Relaxed structures: P41212 SiO2(100) on Imma Zn2SnO4(010) [spinel (110)]

3 cells of SiO2(100) on 2 of Zn2SnO4(010), with [011] along [001]; the film is strained by +2.7% and −1.0% in the plane and −0.3% along its normal. The learned potential PET-MAD placed the film on the substrate, for up to three pairs of terminations. DFT then relaxed up to 6 Å on each side of the interface, with the rest of the substrate held and the rest of the film rigid, and the same atoms of each slab alone.

The interface (224 O, 48 Si, 32 Sn and 64 Zn atoms), relaxed in r2SCAN+rVV10:
368
Lattice="0 8.6596 0 -11.9688 0 0 0 0 57.6" pbc="T T F"
O -10.431 4.571 6.867
O -7.521 4.571 6.866
O -4.446 4.571 6.867
O -1.537 4.571 6.866
O -10.515 8.418 6.866
O -7.44 8.416 6.867
O -4.531 8.418 6.866
O -1.456 8.416 6.867
Zn -10.473 6.496 7.104
Zn -7.479 6.494 7.102
Zn -4.488 6.496 7.104
Zn -1.495 6.494 7.102
Zn -8.977 0.754 7.297
Zn -2.993 0.754 7.297
Zn -11.968 3.574 7.297
Zn -5.983 3.574 7.297
Sn -5.984 0.033 8.257
Sn 0 0.033 8.257
Sn -8.975 4.294 8.257
Sn -2.99 4.294 8.257
O -5.986 2.065 8.443
O -0.001 2.065 8.443
O -8.978 2.263 8.444
O -2.993 2.263 8.444
O -8.976 6.356 8.416
O -2.991 6.356 8.416
O -5.984 6.633 8.416
O 0.001 6.633 8.416
O -10.578 0.06 9.904
O -7.376 0.06 9.903
O -4.593 0.06 9.904
O -1.391 0.06 9.903
O -10.368 4.268 9.904
O -7.584 4.269 9.905
O -4.384 4.268 9.904
O -1.6 4.269 9.905
Zn -10.473 2.165 9.957
Zn -7.481 2.165 9.957
Zn -4.488 2.165 9.957
Zn -1.496 2.165 9.957
Zn -5.984 5.482 9.991
Zn 0 5.482 9.991
Zn -8.976 7.506 9.99
Zn -2.992 7.506 9.99
O -5.986 2.042 11.383
O -0.002 2.042 11.383
O -8.978 2.287 11.384
O -2.993 2.287 11.384
Sn -5.984 0 11.463
Sn 0 0 11.463
Sn -8.977 4.33 11.463
Sn -2.992 4.33 11.463
O -8.977 6.368 11.569
O -2.992 6.368 11.569
O -5.984 6.622 11.569
O 0 6.622 11.569
Zn -8.977 1.222 13.022
Zn -2.992 1.222 13.022
Zn -5.984 3.108 13.022
Zn 0 3.108 13.022
O -10.376 4.335 13.022
O -7.577 4.335 13.022
O -4.391 4.335 13.022
O -1.593 4.335 13.022
Zn -10.473 6.495 13.022
Zn -7.481 6.495 13.022
Zn -4.488 6.495 13.022
Zn -1.496 6.495 13.022
O -10.57 8.654 13.022
O -7.384 8.654 13.022
O -4.585 8.654 13.022
O -1.399 8.654 13.022
O -8.977 6.368 14.476
O -2.992 6.368 14.476
O -5.984 6.622 14.476
O 0 6.622 14.476
Sn -5.984 0 14.581
Sn 0 0 14.581
Sn -8.977 4.33 14.581
Sn -2.992 4.33 14.581
O -5.984 2.038 14.687
O 0 2.038 14.687
O -8.977 2.292 14.687
O -2.992 2.292 14.687
O -10.57 0.006 16.14
O -7.384 0.006 16.14
O -4.585 0.006 16.14
O -1.399 0.006 16.14
Zn -10.473 2.165 16.14
Zn -7.481 2.165 16.14
Zn -4.488 2.165 16.14
Zn -1.496 2.165 16.14
O -10.376 4.324 16.14
O -7.577 4.324 16.14
O -4.391 4.324 16.14
O -1.593 4.324 16.14
Zn -5.984 5.552 16.14
Zn 0 5.552 16.14
Zn -8.977 7.438 16.14
Zn -2.992 7.438 16.14
O -5.984 2.038 17.594
O 0 2.038 17.594
O -8.977 2.292 17.594
O -2.992 2.292 17.594
Sn -5.984 0 17.699
Sn 0 0 17.699
Sn -8.977 4.33 17.699
Sn -2.992 4.33 17.699
O -8.977 6.368 17.805
O -2.992 6.368 17.805
O -5.984 6.622 17.805
O 0 6.622 17.805
Zn -8.977 1.222 19.258
Zn -2.992 1.222 19.258
Zn -5.984 3.108 19.258
Zn 0 3.108 19.258
O -10.376 4.335 19.258
O -7.577 4.335 19.258
O -4.391 4.335 19.258
O -1.593 4.335 19.258
Zn -10.473 6.495 19.258
Zn -7.481 6.495 19.258
Zn -4.488 6.495 19.258
Zn -1.496 6.495 19.258
O -10.57 8.654 19.258
O -7.384 8.654 19.258
O -4.585 8.654 19.258
O -1.399 8.654 19.258
O -8.977 6.368 20.712
O -2.992 6.368 20.712
O -5.984 6.622 20.712
O 0 6.622 20.712
Sn -5.984 0 20.817
Sn 0 0 20.817
Sn -8.977 4.33 20.817
Sn -2.992 4.33 20.817
O -5.984 2.038 20.923
O 0 2.038 20.923
O -8.977 2.292 20.923
O -2.992 2.292 20.923
O -10.57 0.006 22.376
O -7.384 0.006 22.376
O -4.585 0.006 22.376
O -1.399 0.006 22.376
Zn -10.473 2.165 22.376
Zn -7.481 2.165 22.376
Zn -4.488 2.165 22.376
Zn -1.496 2.165 22.376
O -10.376 4.324 22.376
O -7.577 4.324 22.376
O -4.391 4.324 22.376
O -1.593 4.324 22.376
Zn -5.984 5.552 22.376
Zn 0 5.552 22.376
Zn -8.977 7.438 22.376
Zn -2.992 7.438 22.376
O -5.984 2.038 23.83
O 0 2.038 23.83
O -8.977 2.292 23.83
O -2.992 2.292 23.83
Sn -5.984 0 23.935
Sn 0 0 23.935
Sn -8.977 4.33 23.935
Sn -2.992 4.33 23.935
O -8.977 6.368 24.041
O -2.992 6.368 24.041
O -5.984 6.622 24.041
O 0 6.622 24.041
O -10.407 4.33 25.446
Zn -7.505 6.521 25.442
O -7.375 0.025 25.503
O -4.583 0.031 25.506
O -1.383 0.006 25.504
Zn -9.021 1.202 25.473
Zn -2.948 1.228 25.493
Zn -5.974 3.084 25.503
Zn -0.004 3.057 25.529
O -7.571 4.304 25.469
O -4.381 4.31 25.497
O -1.575 4.329 25.488
Zn -10.502 6.513 25.52
Zn -4.455 6.512 25.455
Zn -1.477 6.513 25.521
O -10.598 8.655 25.518
O -8.945 6.33 26.87
O -3.013 6.344 26.905
O -5.978 6.681 26.863
Sn -9.03 4.266 26.969
Sn -2.936 4.293 27.042
O -0.008 6.668 26.978
Sn -5.973 0.043 27.057
Sn -0.019 0.057 27.13
O -9.07 2.236 27.147
O -11.955 2.086 27.239
O -2.919 2.263 27.179
O -5.999 2.049 27.259
Zn -5.999 5.268 28.074
O -7.508 4.179 28.373
O -4.501 4.179 28.419
Zn -8.9 7.464 28.463
Zn -3.027 7.502 28.522
O -1.471 0.024 28.625
Zn -7.631 2.01 28.583
Zn -4.402 2.057 28.608
O -10.308 4.509 28.558
O -7.302 8.627 28.649
O -4.69 0.016 28.704
O -1.733 4.543 28.742
Zn -0.029 5.683 28.738
O -10.509 8.571 28.67
Zn -10.533 2.304 28.81
Zn -1.596 2.127 28.89
O -4.171 6.426 29.822
O -7.833 6.394 29.859
O -8.807 2.569 30.032
Sn -8.774 4.569 29.989
O -0.04 1.87 30.071
O -3.219 2.578 30.086
Sn -3.293 4.581 30.088
Sn -6.002 7.681 30.12
O -0.369 6.705 30.338
Sn -11.828 8.562 30.285
O -6.186 0.776 31.139
O -10.294 4.793 31.189
O -5.935 6.611 31.823
O -10.825 0.172 32.009
O -2.829 4.783 32.006
Si -6.738 0.967 32.642
Si -10.727 4.111 32.554
O -8.318 0.651 32.728
O -0.365 3.877 32.71
O -10.014 2.693 32.849
Si -9.871 1.076 32.907
Si -1.837 4.284 33.146
Si -5.791 6.994 33.35
O -6.501 2.426 33.37
O -10.264 5.259 33.613
O -2.398 8.196 33.618
O -5.888 8.587 33.597
O -4.381 6.417 34
O -2.464 3.146 34.145
O -1.779 5.585 34.179
O -6.898 6.27 34.249
Si -2.855 6.736 34.173
O -10.211 0.729 34.494
Si -6.415 2.854 34.927
Si -2.233 0.272 35.058
Si -10.417 5.789 35.093
O -4.907 3.409 35.234
O -11.399 7.078 35.226
O -0.755 0.696 35.394
Si -3.413 2.86 35.416
O -7.464 4.013 35.355
Si -11.227 0.008 35.47
O -3.407 1.228 35.517
Si -7.506 5.618 35.562
O -8.997 6.197 35.744
O -2.667 7.418 35.839
O -6.713 1.588 35.889
O -10.951 4.513 35.919
O -2.853 3.331 36.856
O -6.74 6.013 36.93
O -10.818 0.244 37.011
Si -6.828 1.099 37.415
Si -10.817 3.986 37.415
Si -2.838 6.872 37.415
O -9.859 2.697 37.605
O -1.88 5.583 37.605
O -5.87 8.47 37.605
O -8.323 0.6 37.74
O -0.344 3.486 37.74
O -4.334 6.373 37.74
Si -9.839 1.111 37.932
Si -1.859 3.998 37.932
Si -5.849 6.885 37.932
O -6.377 2.324 38.366
O -10.367 5.211 38.366
O -2.388 8.098 38.366
O -10.277 0.828 39.457
O -2.298 3.715 39.457
O -6.288 6.601 39.457
Si -6.293 2.864 39.884
Si -10.283 5.75 39.884
Si -2.304 8.637 39.884
O -3.262 1.266 40.075
O -7.251 4.152 40.075
O -11.241 7.039 40.075
O -0.808 0.478 40.209
O -4.798 3.364 40.209
O -8.787 6.251 40.209
Si -3.283 2.852 40.401
Si -7.273 5.739 40.401
Si -11.262 8.625 40.401
O -6.744 1.639 40.835
O -10.733 4.526 40.835
O -2.754 7.412 40.835
O -10.822 0.246 41.927
O -2.843 3.133 41.927
O -6.832 6.019 41.927
Si -6.828 1.099 42.353
Si -10.817 3.986 42.353
Si -2.838 6.872 42.353
O -9.859 2.697 42.543
O -1.88 5.583 42.543
O -5.87 8.47 42.543
O -8.323 0.6 42.678
O -0.344 3.486 42.678
O -4.334 6.373 42.678
Si -9.839 1.111 42.87
Si -1.859 3.998 42.87
Si -5.849 6.885 42.87
O -6.377 2.324 43.304
O -10.367 5.211 43.304
O -2.388 8.098 43.304
O -10.277 0.828 44.395
O -2.298 3.715 44.395
O -6.288 6.601 44.395
Si -6.293 2.864 44.822
Si -10.283 5.75 44.822
Si -2.304 8.637 44.822
O -3.262 1.266 45.013
O -7.251 4.152 45.013
O -11.241 7.039 45.013
O -0.808 0.478 45.146
O -4.798 3.364 45.146
O -8.787 6.251 45.146
Si -3.283 2.852 45.339
Si -7.273 5.739 45.339
Si -11.262 8.625 45.339
O -6.744 1.639 45.773
O -10.733 4.526 45.773
O -2.754 7.412 45.773
O -10.817 0.247 46.877
O -2.837 3.134 46.877
O -6.827 6.02 46.877
Si -6.803 1.129 47.302
Si -10.793 4.016 47.302
Si -2.813 6.903 47.302
O -9.841 2.713 47.456
O -1.862 5.6 47.456
O -5.851 8.486 47.456
O -8.304 0.617 47.638
O -0.325 3.503 47.638
O -4.315 6.39 47.638
Si -9.807 1.145 47.783
Si -1.828 4.031 47.783
Si -5.817 6.918 47.783
O -6.301 2.357 48.208
O -10.29 5.244 48.208
O -2.311 8.13 48.208
O -10.388 0.849 49.297
O -2.408 3.735 49.297
O -6.398 6.622 49.297
Si -3.58 2.767 49.711
Si -7.57 5.654 49.711
Si -11.559 8.54 49.711
O -3.384 1.233 49.813
Si -6.492 2.682 49.83
O -7.374 4.119 49.813
Si -10.482 5.568 49.83
O -11.364 7.006 49.813
Si -2.503 8.455 49.83
O -0.965 0.491 50.129
O -4.954 3.378 50.129
O -8.944 6.264 50.129
O -7.017 1.551 50.701
O -11.006 4.438 50.701
O -3.027 7.324 50.701

The strained slab of P41212 SiO2(100) alone (96 O and 48 Si atoms), relaxed in r2SCAN+rVV10:
144
Lattice="0 8.6596 0 -11.9688 0 0 0 0 32" pbc="T T F"
O -11.206 0.299 6.794
O -3.252 3.227 6.795
O -7.223 6.104 6.781
O -8.48 0.676 7.176
O -0.512 3.561 7.17
O -4.491 6.453 7.173
O -9.962 2.692 7.501
O -1.971 5.589 7.517
O -5.959 8.474 7.517
Si -10.089 0.989 7.561
Si -7.012 0.954 7.581
Si -11.011 3.834 7.575
Si -2.118 3.887 7.563
Si -3.023 6.729 7.58
Si -6.099 6.771 7.559
O -6.54 2.369 8.078
O -10.534 5.246 8.076
O -2.549 8.143 8.077
O -10.093 0.77 9.21
O -2.114 3.651 9.209
O -6.104 6.535 9.205
Si -2.262 0.038 9.598
Si -6.252 2.925 9.598
Si -10.243 5.809 9.594
O -0.743 0.503 9.81
O -4.733 3.389 9.81
O -8.723 6.273 9.803
O -3.234 1.277 9.879
O -7.224 4.163 9.88
O -11.212 7.051 9.873
Si -3.218 2.883 10.09
Si -7.208 5.769 10.088
Si -11.196 8.656 10.089
O -6.668 1.646 10.508
O -10.658 4.533 10.508
O -2.678 7.419 10.508
O -10.838 0.309 11.635
O -2.86 3.196 11.636
O -6.85 6.085 11.634
Si -6.8 1.131 12.039
Si -10.79 4.018 12.039
Si -2.81 6.904 12.039
O -9.832 2.729 12.229
O -1.852 5.615 12.229
O -5.842 8.502 12.229
O -8.296 0.632 12.364
O -0.317 3.518 12.364
O -4.306 6.405 12.364
Si -9.811 1.143 12.556
Si -1.832 4.03 12.556
Si -5.821 6.916 12.556
O -6.35 2.356 12.99
O -10.339 5.243 12.99
O -2.36 8.129 12.99
O -10.25 0.86 14.081
O -2.271 3.747 14.081
O -6.26 6.633 14.081
Si -2.276 0.009 14.508
Si -6.266 2.896 14.508
Si -10.255 5.782 14.508
O -3.234 1.298 14.699
O -7.224 4.184 14.699
O -11.213 7.071 14.699
O -0.781 0.509 14.833
O -4.77 3.396 14.833
O -8.76 6.283 14.833
Si -3.256 2.884 15.025
Si -7.245 5.771 15.025
Si -11.235 8.657 15.025
O -6.716 1.671 15.459
O -10.706 4.558 15.459
O -2.727 7.444 15.459
O -10.794 0.278 16.551
O -2.815 3.165 16.551
O -6.805 6.051 16.551
Si -6.8 1.131 16.977
Si -10.79 4.018 16.977
Si -2.81 6.904 16.977
O -9.832 2.729 17.166
O -1.852 5.615 17.166
O -5.842 8.502 17.166
O -8.296 0.632 17.302
O -0.317 3.518 17.302
O -4.306 6.405 17.302
Si -9.811 1.143 17.494
Si -1.832 4.03 17.494
Si -5.821 6.916 17.494
O -6.35 2.356 17.928
O -10.339 5.243 17.928
O -2.36 8.129 17.928
O -10.25 0.86 19.019
O -2.271 3.747 19.019
O -6.26 6.633 19.019
Si -2.276 0.009 19.446
Si -6.266 2.896 19.446
Si -10.255 5.782 19.446
O -3.234 1.298 19.637
O -7.224 4.184 19.637
O -11.213 7.071 19.637
O -0.781 0.509 19.77
O -4.77 3.396 19.77
O -8.76 6.283 19.77
Si -3.256 2.884 19.963
Si -7.245 5.771 19.963
Si -11.235 8.657 19.963
O -6.716 1.671 20.397
O -10.706 4.558 20.397
O -2.727 7.444 20.397
O -10.789 0.279 21.501
O -2.81 3.166 21.501
O -6.799 6.052 21.501
Si -6.775 1.161 21.926
Si -10.765 4.048 21.926
Si -2.786 6.934 21.926
O -9.813 2.745 22.08
O -1.834 5.631 22.08
O -5.824 8.518 22.08
O -8.277 0.649 22.262
O -0.297 3.535 22.262
O -4.287 6.422 22.262
Si -9.78 1.177 22.407
Si -1.8 4.063 22.407
Si -5.79 6.95 22.407
O -6.273 2.389 22.832
O -10.263 5.276 22.832
O -2.284 8.162 22.832
O -10.36 0.88 23.921
O -2.381 3.767 23.921
O -6.37 6.654 23.921
Si -3.553 2.799 24.335
Si -7.542 5.685 24.335
Si -11.532 8.572 24.335
O -3.357 1.265 24.437
O -7.346 4.151 24.437
O -11.336 7.038 24.437
Si -6.465 2.713 24.454
Si -10.454 5.6 24.454
Si -2.475 8.486 24.454
O -0.937 0.523 24.753
O -4.927 3.41 24.753
O -8.916 6.296 24.753
O -6.989 1.583 25.325
O -10.979 4.47 25.325
O -2.999 7.356 25.325

The interface (224 O, 48 Si, 32 Sn and 64 Zn atoms), relaxed in r2SCAN+rVV10:
368
Lattice="0 8.6596 0 -11.9688 0 0 0 0 57.6" pbc="T T F"
O -8.974 2.173 7.048
O -2.989 2.173 7.048
O -11.963 2.157 7.052
O -5.979 2.157 7.052
O -8.975 6.004 7.142
O -2.99 6.004 7.142
O -11.964 6.984 7.145
O -5.98 6.984 7.145
Sn -11.966 0.271 7.289
Sn -5.982 0.271 7.289
Sn -8.976 4.059 7.288
Sn -2.991 4.059 7.288
Zn -10.467 6.497 8.528
Zn -7.476 6.492 8.526
Zn -4.483 6.497 8.528
Zn -1.492 6.492 8.526
O -10.53 0.024 8.765
O -7.42 0.022 8.763
O -4.546 0.024 8.765
O -1.435 0.022 8.763
Zn -8.974 1.258 8.781
Zn -2.99 1.258 8.781
Zn -5.984 3.07 8.784
Zn 0.001 3.07 8.784
O -10.412 4.306 8.763
O -7.54 4.306 8.764
O -4.428 4.306 8.763
O -1.555 4.306 8.764
O -8.978 6.412 10.08
O -2.993 6.412 10.08
O -5.986 6.577 10.08
O -0.001 6.577 10.08
Sn -8.976 4.396 10.304
Sn -2.992 4.396 10.304
Sn -5.984 8.593 10.304
Sn 0 8.593 10.304
O -5.984 1.984 10.419
O 0 1.984 10.419
O -8.976 2.345 10.416
O -2.991 2.345 10.416
Zn -10.47 2.163 11.834
Zn -7.478 2.166 11.835
Zn -4.486 2.163 11.834
Zn -1.494 2.166 11.835
O -10.379 4.351 11.844
O -7.573 4.352 11.845
O -4.394 4.351 11.844
O -1.589 4.352 11.845
Zn -5.984 5.582 11.804
Zn 0.001 5.582 11.804
Zn -8.976 7.408 11.804
Zn -2.992 7.408 11.804
O -10.567 8.638 11.844
O -7.386 8.639 11.844
O -4.582 8.638 11.844
O -1.402 8.639 11.844
O -5.984 2.038 13.287
O 0 2.038 13.287
O -8.977 2.292 13.287
O -2.992 2.292 13.287
Sn -5.984 0 13.392
Sn 0 0 13.392
Sn -8.977 4.33 13.392
Sn -2.992 4.33 13.392
O -8.977 6.368 13.498
O -2.992 6.368 13.498
O -5.984 6.622 13.498
O 0 6.622 13.498
Zn -8.977 1.222 14.951
Zn -2.992 1.222 14.951
Zn -5.984 3.108 14.951
Zn 0 3.108 14.951
O -10.376 4.335 14.951
O -7.577 4.335 14.951
O -4.391 4.335 14.951
O -1.593 4.335 14.951
Zn -10.473 6.495 14.951
Zn -7.481 6.495 14.951
Zn -4.488 6.495 14.951
Zn -1.496 6.495 14.951
O -10.57 8.654 14.951
O -7.384 8.654 14.951
O -4.585 8.654 14.951
O -1.399 8.654 14.951
O -8.977 6.368 16.405
O -2.992 6.368 16.405
O -5.984 6.622 16.405
O 0 6.622 16.405
Sn -5.984 0 16.51
Sn 0 0 16.51
Sn -8.977 4.33 16.51
Sn -2.992 4.33 16.51
O -5.984 2.038 16.616
O 0 2.038 16.616
O -8.977 2.292 16.616
O -2.992 2.292 16.616
O -10.57 0.006 18.069
O -7.384 0.006 18.069
O -4.585 0.006 18.069
O -1.399 0.006 18.069
Zn -10.473 2.165 18.069
Zn -7.481 2.165 18.069
Zn -4.488 2.165 18.069
Zn -1.496 2.165 18.069
O -10.376 4.324 18.069
O -7.577 4.324 18.069
O -4.391 4.324 18.069
O -1.593 4.324 18.069
Zn -5.984 5.552 18.069
Zn 0 5.552 18.069
Zn -8.977 7.438 18.069
Zn -2.992 7.438 18.069
O -5.984 2.038 19.523
O 0 2.038 19.523
O -8.977 2.292 19.523
O -2.992 2.292 19.523
Sn -5.984 0 19.628
Sn 0 0 19.628
Sn -8.977 4.33 19.628
Sn -2.992 4.33 19.628
O -8.977 6.368 19.734
O -2.992 6.368 19.734
O -5.984 6.622 19.734
O 0 6.622 19.734
Zn -8.977 1.222 21.187
Zn -2.992 1.222 21.187
Zn -5.984 3.108 21.187
Zn 0 3.108 21.187
O -10.376 4.335 21.187
O -7.577 4.335 21.187
O -4.391 4.335 21.187
O -1.593 4.335 21.187
Zn -10.473 6.495 21.187
Zn -7.481 6.495 21.187
Zn -4.488 6.495 21.187
Zn -1.496 6.495 21.187
O -10.57 8.654 21.187
O -7.384 8.654 21.187
O -4.585 8.654 21.187
O -1.399 8.654 21.187
O -8.977 6.368 22.641
O -2.992 6.368 22.641
O -5.984 6.622 22.641
O 0 6.622 22.641
Sn -5.984 0 22.746
Sn 0 0 22.746
Sn -8.977 4.33 22.746
Sn -2.992 4.33 22.746
O -5.984 2.038 22.852
O 0 2.038 22.852
O -8.977 2.292 22.852
O -2.992 2.292 22.852
O -10.57 0.006 24.305
O -7.384 0.006 24.305
O -4.585 0.006 24.305
O -1.399 0.006 24.305
Zn -10.473 2.165 24.305
Zn -7.481 2.165 24.305
Zn -4.488 2.165 24.305
Zn -1.496 2.165 24.305
O -10.376 4.324 24.305
O -7.577 4.324 24.305
O -4.391 4.324 24.305
O -1.593 4.324 24.305
Zn -5.984 5.552 24.305
Zn 0 5.552 24.305
Zn -8.977 7.438 24.305
Zn -2.992 7.438 24.305
O -5.998 2.032 25.727
O -2.987 2.291 25.743
O -0.009 2.047 25.77
O -8.973 2.296 25.761
Sn -2.982 4.32 25.848
Sn -0.006 8.656 25.846
Sn -5.99 0.01 25.888
Sn -8.966 4.329 25.89
O -2.977 6.352 25.922
O -11.963 6.609 25.946
O -8.959 6.37 25.995
O -6.013 6.636 25.957
Zn -6.037 3.138 27.331
O -4.452 4.355 27.321
Zn -4.501 6.527 27.307
O -10.545 8.611 27.303
Zn -8.941 1.129 27.362
Zn -2.937 1.199 27.374
Zn -0.017 3.119 27.432
Zn -10.428 6.493 27.393
Zn -1.48 6.451 27.352
O -4.523 8.649 27.378
O -1.349 8.629 27.43
O -10.37 4.345 27.483
O -1.637 4.331 27.473
O -7.595 4.378 27.451
Zn -7.474 6.536 27.495
O -7.306 8.657 27.532
O -3.037 6.334 28.73
O -11.946 6.509 28.787
O -5.826 2.04 28.938
Sn -3.212 4.343 28.947
O -5.936 6.699 28.878
O -8.891 2.314 28.97
O -2.858 2.361 28.997
O -8.925 6.335 29.022
Sn -11.848 8.552 28.975
Sn -5.749 0.037 29.099
O -11.867 2.049 29.125
Sn -9.015 4.348 29.078
O -10.165 8.546 30
Zn -10.212 1.744 30.227
Zn -7.25 2.375 30.204
Zn -2.827 7.626 30.166
Zn -1.456 1.884 30.327
Zn -6.08 5.298 30.293
O -4.261 0.226 30.417
O -4.54 4.122 30.397
O -1.235 8.641 30.421
O -7.659 4.152 30.517
Zn -0.15 5.632 30.451
Zn -4.204 2.174 30.635
O -10.619 4.343 30.733
Zn -8.783 7.306 30.759
O -6.908 0.698 31.062
O -1.902 5.921 31.155
O -6.866 6.482 31.609
O -2.489 2.601 31.763
O -10.201 2.097 32.202
O -4.275 6.456 32.208
Si -10.691 3.697 32.261
O -9.438 7.978 32.406
O -0.291 3.74 32.594
Si -2.724 6.117 32.551
Si -6.646 0.825 32.678
Si -5.803 6.676 32.79
Si -1.83 3.382 33.002
Si -9.512 0.736 33.077
O -5.657 2.014 33.22
O -9.876 4.597 33.296
O -2.114 7.419 33.319
O -5.994 8.179 33.334
O -8.034 1.317 33.358
O -2.594 4.753 33.395
O -5.888 5.713 34.093
O -1.755 2.517 34.352
O -10.302 0.629 34.47
Si -5.757 2.323 34.844
Si -9.825 5.216 34.805
Si -2.021 7.93 34.849
O -10.745 6.55 34.907
O -6.818 3.501 35.122
O -8.319 5.671 35.115
O -3.062 0.457 35.208
O -4.27 2.803 35.245
Si -6.816 5.105 35.261
O -0.559 8.432 35.278
Si -2.86 2.048 35.43
Si -10.959 8.101 35.357
O -6.207 1.045 35.743
O -2.369 6.635 35.719
O -10.297 3.998 35.766
O -6.328 5.478 36.75
O -2.345 2.436 36.896
O -10.38 8.294 36.852
Si -6.356 0.478 37.264
Si -10.346 3.364 37.264
Si -2.367 6.251 37.264
O -9.388 2.075 37.453
O -1.409 4.962 37.453
O -5.399 7.848 37.453
O -11.842 2.865 37.588
O -3.863 5.752 37.588
O -7.852 8.638 37.588
Si -9.367 0.49 37.781
Si -1.388 3.377 37.781
Si -5.378 6.263 37.781
O -5.906 1.703 38.215
O -9.896 4.589 38.215
O -1.917 7.476 38.215
O -9.806 0.207 39.306
O -1.827 3.093 39.306
O -5.817 5.98 39.306
Si -5.822 2.242 39.732
Si -9.812 5.129 39.732
Si -1.832 8.015 39.732
O -2.791 0.644 39.924
O -6.78 3.531 39.924
O -10.77 6.417 39.924
O -4.327 2.743 40.057
O -8.316 5.629 40.057
O -0.337 8.516 40.057
Si -2.812 2.231 40.249
Si -6.802 5.117 40.249
Si -10.791 8.004 40.249
O -6.273 1.018 40.684
O -10.262 3.904 40.684
O -2.283 6.791 40.684
O -2.372 2.511 41.775
O -6.361 5.398 41.775
O -10.351 8.284 41.775
Si -6.356 0.478 42.201
Si -10.346 3.364 42.201
Si -2.367 6.251 42.201
O -9.388 2.075 42.391
O -1.409 4.962 42.391
O -5.399 7.848 42.391
O -11.842 2.865 42.526
O -3.863 5.752 42.526
O -7.852 8.638 42.526
Si -9.367 0.49 42.718
Si -1.388 3.377 42.718
Si -5.378 6.263 42.718
O -5.906 1.703 43.152
O -9.896 4.589 43.152
O -1.917 7.476 43.152
O -9.806 0.207 44.243
O -1.827 3.093 44.243
O -5.817 5.98 44.243
Si -5.822 2.242 44.67
Si -9.812 5.129 44.67
Si -1.832 8.015 44.67
O -2.791 0.644 44.861
O -6.78 3.531 44.861
O -10.77 6.417 44.861
O -4.327 2.743 44.995
O -8.316 5.629 44.995
O -0.337 8.516 44.995
Si -2.812 2.231 45.187
Si -6.802 5.117 45.187
Si -10.791 8.004 45.187
O -6.273 1.018 45.621
O -10.262 3.904 45.621
O -2.283 6.791 45.621
O -2.366 2.512 46.726
O -6.356 5.399 46.726
O -10.345 8.285 46.726
Si -6.332 0.508 47.151
Si -10.322 3.395 47.151
Si -2.342 6.281 47.151
O -9.37 2.091 47.305
O -1.391 4.978 47.305
O -5.38 7.865 47.305
O -11.823 2.882 47.486
O -3.844 5.768 47.486
O -7.833 8.655 47.486
Si -9.336 0.523 47.631
Si -1.357 3.41 47.631
Si -5.346 6.296 47.631
O -5.83 1.736 48.057
O -9.819 4.622 48.057
O -1.84 7.509 48.057
O -9.916 0.227 49.145
O -1.937 3.114 49.145
O -5.927 6 49.145
Si -3.109 2.145 49.56
Si -7.099 5.032 49.56
Si -11.088 7.918 49.56
O -2.913 0.611 49.662
Si -6.021 2.06 49.678
O -6.903 3.498 49.662
Si -10.011 4.947 49.678
O -10.893 6.384 49.662
Si -2.032 7.833 49.678
O -4.483 2.756 49.978
O -8.473 5.643 49.978
O -0.493 8.529 49.978
O -6.545 0.929 50.55
O -10.535 3.816 50.55
O -2.556 6.703 50.55
